Relaxed structures from a DFT study of SiBr3 adsorbed on Si-terminated tetragonal MoSi2(112)

They can include metastable forms and reference structures, such as a clean host or a free molecule. Learned potentials proposed many of the starting structures, and made any amorphous part.

A slab (Br3Mo24Si61), relaxed in rev-vdW-DF2 with the first 48 atoms held:
88
Lattice="12.8556 0 0 -3.222 9.6417 0 0 0 25" pbc="T T F"
Si 3.178 3.18 6
Si 9.606 3.18 6
Si -0.039 6.394 6
Si 6.389 6.394 6
Si 3.172 9.608 6
Si 9.6 9.608 6
Si 5.609 2.397 6.673
Si 12.036 2.397 6.673
Si 2.392 5.611 6.673
Si 8.82 5.611 6.673
Si -0.825 8.825 6.673
Si 5.603 8.825 6.673
Mo 1.581 1.583 7.321
Mo 8.009 1.583 7.321
Mo 4.793 4.797 7.321
Mo 11.22 4.797 7.321
Mo 1.576 8.011 7.321
Mo 8.004 8.011 7.321
Si 3.982 0.769 7.968
Si 10.41 0.769 7.968
Si 0.765 3.983 7.968
Si 7.193 3.983 7.968
Si 3.977 7.197 7.968
Si 10.404 7.197 7.968
Si 3.196 3.199 8.641
Si 9.624 3.199 8.641
Si -0.02 6.413 8.641
Si 6.407 6.413 8.641
Si 3.191 9.627 8.641
Si 9.619 9.627 8.641
Mo 5.597 2.385 9.289
Mo 12.024 2.385 9.289
Mo 2.38 5.599 9.289
Mo 8.808 5.599 9.289
Mo -0.836 8.813 9.289
Mo 5.591 8.813 9.289
Si 1.57 1.571 9.937
Si 7.997 1.571 9.937
Si 4.781 4.785 9.937
Si 11.209 4.785 9.937
Si 1.564 7.999 9.937
Si 7.992 7.999 9.937
Si 4 0.787 10.609
Si 10.428 0.787 10.609
Si 0.784 4.001 10.609
Si 7.212 4.001 10.609
Si 3.995 7.215 10.609
Si 10.423 7.215 10.609
Mo 3.189 3.199 11.261
Mo 9.615 3.187 11.268
Mo -0.029 6.4 11.266
Mo 6.385 6.408 11.3
Mo 3.192 9.595 11.275
Mo 9.609 9.61 11.259
Si 12.039 2.408 11.845
Si 2.365 5.631 11.823
Si -0.824 8.824 11.849
Si 5.592 8.855 11.846
Si 5.624 2.385 11.864
Si 8.819 5.603 11.863
Si 8.069 8.001 12.643
Si 1.576 1.547 12.71
Si 8.04 1.571 12.742
Si 4.81 4.763 12.695
Si 11.234 4.777 12.724
Si 1.567 7.99 12.752
Mo 4.024 0.8 13.151
Mo 10.48 0.814 13.161
Mo 0.803 4.012 13.172
Mo 7.236 4.011 13.179
Mo -2.41 7.235 13.174
Mo 4.007 7.255 13.294
Si 6.426 0.009 13.828
Si 3.214 3.062 13.83
Si 9.654 3.12 13.876
Si 6.421 6.283 13.888
Si 0.007 6.354 13.878
Si 9.655 9.57 13.867
Si -0.574 2.284 14.318
Si 2.719 5.309 14.286
Si 9.125 5.452 14.345
Si 6.137 8.592 14.307
Si -0.599 8.722 14.339
Si 5.796 2.327 14.387
Si 3.691 7.505 15.718
Br 3.306 5.313 16.798
Br 2.051 8.57 16.875
Br 5.558 8.294 16.966

A slab (Br3Mo24Si61), relaxed in rev-vdW-DF2 with the first 48 atoms held:
88
Lattice="12.8556 0 0 -3.222 9.6417 0 0 0 25" pbc="T T F"
Si 3.178 3.18 6
Si 9.606 3.18 6
Si -0.039 6.394 6
Si 6.389 6.394 6
Si 3.172 9.608 6
Si 9.6 9.608 6
Si 5.609 2.397 6.673
Si 12.036 2.397 6.673
Si 2.392 5.611 6.673
Si 8.82 5.611 6.673
Si -0.825 8.825 6.673
Si 5.603 8.825 6.673
Mo 1.581 1.583 7.321
Mo 8.009 1.583 7.321
Mo 4.793 4.797 7.321
Mo 11.22 4.797 7.321
Mo 1.576 8.011 7.321
Mo 8.004 8.011 7.321
Si 3.982 0.769 7.968
Si 10.41 0.769 7.968
Si 0.765 3.983 7.968
Si 7.193 3.983 7.968
Si 3.977 7.197 7.968
Si 10.404 7.197 7.968
Si 3.196 3.199 8.641
Si 9.624 3.199 8.641
Si -0.02 6.413 8.641
Si 6.407 6.413 8.641
Si 3.191 9.627 8.641
Si 9.619 9.627 8.641
Mo 5.597 2.385 9.289
Mo 12.024 2.385 9.289
Mo 2.38 5.599 9.289
Mo 8.808 5.599 9.289
Mo -0.836 8.813 9.289
Mo 5.591 8.813 9.289
Si 1.57 1.571 9.937
Si 7.997 1.571 9.937
Si 4.781 4.785 9.937
Si 11.209 4.785 9.937
Si 1.564 7.999 9.937
Si 7.992 7.999 9.937
Si 4 0.787 10.609
Si 10.428 0.787 10.609
Si 0.784 4.001 10.609
Si 7.212 4.001 10.609
Si 3.995 7.215 10.609
Si 10.423 7.215 10.609
Mo 3.191 3.191 11.266
Mo 9.615 3.189 11.264
Mo -0.028 6.404 11.265
Mo 6.41 6.4 11.257
Mo 3.18 9.623 11.261
Mo 9.613 9.617 11.263
Si 5.605 2.405 11.847
Si 12.031 2.403 11.846
Si 2.396 5.615 11.85
Si 8.816 5.618 11.848
Si -0.825 8.831 11.847
Si 5.608 8.831 11.843
Si 1.593 1.568 12.725
Si 8.017 1.566 12.724
Si 4.795 4.797 12.745
Si 11.23 4.783 12.73
Si 1.594 7.991 12.739
Si 8.013 7.996 12.731
Mo 4.018 7.228 13.135
Mo 4.023 0.809 13.176
Mo 10.45 0.805 13.175
Mo 0.8 4.015 13.159
Mo 7.229 4.017 13.169
Mo -2.407 7.233 13.17
Si 9.643 3.143 13.864
Si 3.195 3.159 13.86
Si 0.019 6.346 13.865
Si 6.419 6.359 13.866
Si 3.212 9.553 13.87
Si 9.64 9.569 13.862
Si -0.582 2.293 14.312
Si 5.828 2.286 14.316
Si 9.035 5.508 14.317
Si -0.595 8.714 14.314
Si 5.771 8.729 14.306
Si 2.61 5.501 14.409
Si 2.681 5.629 16.748
Br 4.831 5.509 17.396
Br 1.855 7.612 17.413
Br 1.56 3.998 17.796

A slab (Br3Mo24Si61), relaxed in rev-vdW-DF2 with the first 48 atoms held:
88
Lattice="12.8556 0 0 -3.222 9.6417 0 0 0 25" pbc="T T F"
Si 3.178 3.18 6
Si 9.606 3.18 6
Si -0.039 6.394 6
Si 6.389 6.394 6
Si 3.172 9.608 6
Si 9.6 9.608 6
Si 5.609 2.397 6.673
Si 12.036 2.397 6.673
Si 2.392 5.611 6.673
Si 8.82 5.611 6.673
Si -0.825 8.825 6.673
Si 5.603 8.825 6.673
Mo 1.581 1.583 7.321
Mo 8.009 1.583 7.321
Mo 4.793 4.797 7.321
Mo 11.22 4.797 7.321
Mo 1.576 8.011 7.321
Mo 8.004 8.011 7.321
Si 3.982 0.769 7.968
Si 10.41 0.769 7.968
Si 0.765 3.983 7.968
Si 7.193 3.983 7.968
Si 3.977 7.197 7.968
Si 10.404 7.197 7.968
Si 3.196 3.199 8.641
Si 9.624 3.199 8.641
Si -0.02 6.413 8.641
Si 6.407 6.413 8.641
Si 3.191 9.627 8.641
Si 9.619 9.627 8.641
Mo 5.597 2.385 9.289
Mo 12.024 2.385 9.289
Mo 2.38 5.599 9.289
Mo 8.808 5.599 9.289
Mo -0.836 8.813 9.289
Mo 5.591 8.813 9.289
Si 1.57 1.571 9.937
Si 7.997 1.571 9.937
Si 4.781 4.785 9.937
Si 11.209 4.785 9.937
Si 1.564 7.999 9.937
Si 7.992 7.999 9.937
Si 4 0.787 10.609
Si 10.428 0.787 10.609
Si 0.784 4.001 10.609
Si 7.212 4.001 10.609
Si 3.995 7.215 10.609
Si 10.423 7.215 10.609
Mo 3.185 3.195 11.261
Mo 9.618 3.19 11.263
Mo -0.026 6.405 11.266
Mo 6.398 6.403 11.264
Mo 3.193 9.614 11.257
Mo 9.611 9.617 11.264
Si 5.614 2.403 11.843
Si 12.036 2.403 11.846
Si 2.388 5.619 11.847
Si 8.815 5.617 11.846
Si -0.821 8.829 11.85
Si 5.599 8.832 11.848
Si 1.599 1.564 12.739
Si 8.018 1.568 12.731
Si 4.8 4.78 12.723
Si 11.232 4.782 12.726
Si 1.579 8.011 12.745
Si 8.013 7.997 12.73
Mo 4.024 0.8 13.135
Mo 10.454 0.805 13.17
Mo 0.807 4.023 13.176
Mo 7.233 4.019 13.175
Mo -2.416 7.229 13.159
Mo 4.013 7.231 13.169
Si 3.217 3.125 13.87
Si 9.645 3.142 13.863
Si -0.022 6.373 13.861
Si 6.427 6.357 13.864
Si 3.202 9.572 13.866
Si 9.658 9.56 13.865
Si -0.59 2.287 14.314
Si 5.777 2.301 14.306
Si 2.613 5.499 14.315
Si 9.057 5.507 14.312
Si 5.819 8.722 14.317
Si -0.606 8.716 14.408
Si -0.538 8.862 16.747
Br 1.861 1.212 17.391
Br 1.61 8.744 17.399
Br -1.667 7.247 17.812

A slab (Br3Mo24Si61), relaxed in rev-vdW-DF2 with the first 48 atoms held:
88
Lattice="12.8556 0 0 -3.222 9.6417 0 0 0 25" pbc="T T F"
Si 3.178 3.18 6
Si 9.606 3.18 6
Si -0.039 6.394 6
Si 6.389 6.394 6
Si 3.172 9.608 6
Si 9.6 9.608 6
Si 5.609 2.397 6.673
Si 12.036 2.397 6.673
Si 2.392 5.611 6.673
Si 8.82 5.611 6.673
Si -0.825 8.825 6.673
Si 5.603 8.825 6.673
Mo 1.581 1.583 7.321
Mo 8.009 1.583 7.321
Mo 4.793 4.797 7.321
Mo 11.22 4.797 7.321
Mo 1.576 8.011 7.321
Mo 8.004 8.011 7.321
Si 3.982 0.769 7.968
Si 10.41 0.769 7.968
Si 0.765 3.983 7.968
Si 7.193 3.983 7.968
Si 3.977 7.197 7.968
Si 10.404 7.197 7.968
Si 3.196 3.199 8.641
Si 9.624 3.199 8.641
Si -0.02 6.413 8.641
Si 6.407 6.413 8.641
Si 3.191 9.627 8.641
Si 9.619 9.627 8.641
Mo 5.597 2.385 9.289
Mo 12.024 2.385 9.289
Mo 2.38 5.599 9.289
Mo 8.808 5.599 9.289
Mo -0.836 8.813 9.289
Mo 5.591 8.813 9.289
Si 1.57 1.571 9.937
Si 7.997 1.571 9.937
Si 4.781 4.785 9.937
Si 11.209 4.785 9.937
Si 1.564 7.999 9.937
Si 7.992 7.999 9.937
Si 4 0.787 10.609
Si 10.428 0.787 10.609
Si 0.784 4.001 10.609
Si 7.212 4.001 10.609
Si 3.995 7.215 10.609
Si 10.423 7.215 10.609
Mo 3.187 3.189 11.264
Mo 9.619 3.191 11.266
Mo -0.018 6.4 11.257
Mo 6.4 6.404 11.264
Mo 3.185 9.617 11.263
Mo 9.608 9.623 11.261
Si 5.604 2.403 11.846
Si 12.032 2.404 11.847
Si 2.388 5.618 11.848
Si 8.823 5.615 11.85
Si -0.82 8.831 11.843
Si 5.603 8.831 11.847
Si 1.589 1.566 12.724
Si 8.021 1.568 12.726
Si 4.802 4.783 12.73
Si 11.223 4.796 12.745
Si 1.585 7.996 12.731
Si 8.021 7.992 12.739
Mo -2.41 7.228 13.135
Mo 4.022 0.805 13.175
Mo 10.451 0.809 13.176
Mo 0.801 4.017 13.169
Mo 7.228 4.015 13.159
Mo 4.021 7.233 13.17
Si 3.216 3.143 13.864
Si 9.622 3.159 13.861
Si 6.447 6.346 13.865
Si -0.009 6.359 13.866
Si 3.212 9.57 13.862
Si 9.639 9.553 13.87
Si -0.6 2.286 14.316
Si 5.845 2.294 14.313
Si 2.607 5.508 14.317
Si -0.656 8.728 14.306
Si 5.832 8.715 14.314
Si 9.038 5.502 14.408
Si 9.108 5.634 16.747
Br -1.597 5.522 17.396
Br 8.275 7.615 17.408
Br 7.992 4.001 17.798

A slab (Br3Mo24Si61), relaxed in rev-vdW-DF2 with the first 48 atoms held:
88
Lattice="12.8556 0 0 -3.222 9.6417 0 0 0 25" pbc="T T F"
Si 3.178 3.18 6
Si 9.606 3.18 6
Si -0.039 6.394 6
Si 6.389 6.394 6
Si 3.172 9.608 6
Si 9.6 9.608 6
Si 5.609 2.397 6.673
Si 12.036 2.397 6.673
Si 2.392 5.611 6.673
Si 8.82 5.611 6.673
Si -0.825 8.825 6.673
Si 5.603 8.825 6.673
Mo 1.581 1.583 7.321
Mo 8.009 1.583 7.321
Mo 4.793 4.797 7.321
Mo 11.22 4.797 7.321
Mo 1.576 8.011 7.321
Mo 8.004 8.011 7.321
Si 3.982 0.769 7.968
Si 10.41 0.769 7.968
Si 0.765 3.983 7.968
Si 7.193 3.983 7.968
Si 3.977 7.197 7.968
Si 10.404 7.197 7.968
Si 3.196 3.199 8.641
Si 9.624 3.199 8.641
Si -0.02 6.413 8.641
Si 6.407 6.413 8.641
Si 3.191 9.627 8.641
Si 9.619 9.627 8.641
Mo 5.597 2.385 9.289
Mo 12.024 2.385 9.289
Mo 2.38 5.599 9.289
Mo 8.808 5.599 9.289
Mo -0.836 8.813 9.289
Mo 5.591 8.813 9.289
Si 1.57 1.571 9.937
Si 7.997 1.571 9.937
Si 4.781 4.785 9.937
Si 11.209 4.785 9.937
Si 1.564 7.999 9.937
Si 7.992 7.999 9.937
Si 4 0.787 10.609
Si 10.428 0.787 10.609
Si 0.784 4.001 10.609
Si 7.212 4.001 10.609
Si 3.995 7.215 10.609
Si 10.423 7.215 10.609
Mo 3.198 3.187 11.257
Mo 9.617 3.19 11.264
Mo -0.031 6.409 11.261
Mo 6.401 6.404 11.263
Mo 3.182 9.617 11.264
Mo 9.613 9.619 11.266
Si 5.604 2.404 11.848
Si 2.397 5.617 11.843
Si 8.82 5.617 11.847
Si -0.828 8.832 11.847
Si 5.598 8.831 11.846
Si 12.04 2.401 11.85
Si 1.584 1.583 12.745
Si 8.019 1.569 12.73
Si 4.802 4.782 12.731
Si 11.238 4.777 12.739
Si 1.584 7.994 12.724
Si 8.015 7.995 12.725
Mo 0.807 4.014 13.136
Mo 4.018 0.803 13.169
Mo 10.445 0.801 13.159
Mo 7.237 4.019 13.17
Mo -2.41 7.237 13.176
Mo 4.016 7.233 13.174
Si 3.207 3.145 13.866
Si 9.663 3.132 13.865
Si 0 6.339 13.87
Si 6.429 6.356 13.862
Si 3.21 9.57 13.864
Si 9.617 9.586 13.861
Si 5.824 2.294 14.317
Si 2.561 5.514 14.306
Si 9.049 5.5 14.314
Si -0.605 8.714 14.315
Si 5.84 8.721 14.312
Si -0.6 2.287 14.409
Si -0.533 2.412 16.748
Br 1.618 2.323 17.4
Br -1.39 4.38 17.419
Br 11.226 0.761 17.792
